Relaxed crystal structures

Li2MgO2 (I212121), relaxed in r2SCAN:
{"group": "I2_12_12_1", "cell": {"a": 4.623, "b": 4.846, "c": 8.858}, "sites": [["Mg", "4c", 0, 0.25, 0.108], ["Li", "4c", 0, 0.25, 0.3908], ["Li", "4c", 0, 0.25, 0.6628], ["O", "4a", 0.7984, 0, 0.25], ["O", "4b", 0.25, -0.0159, 0]]}
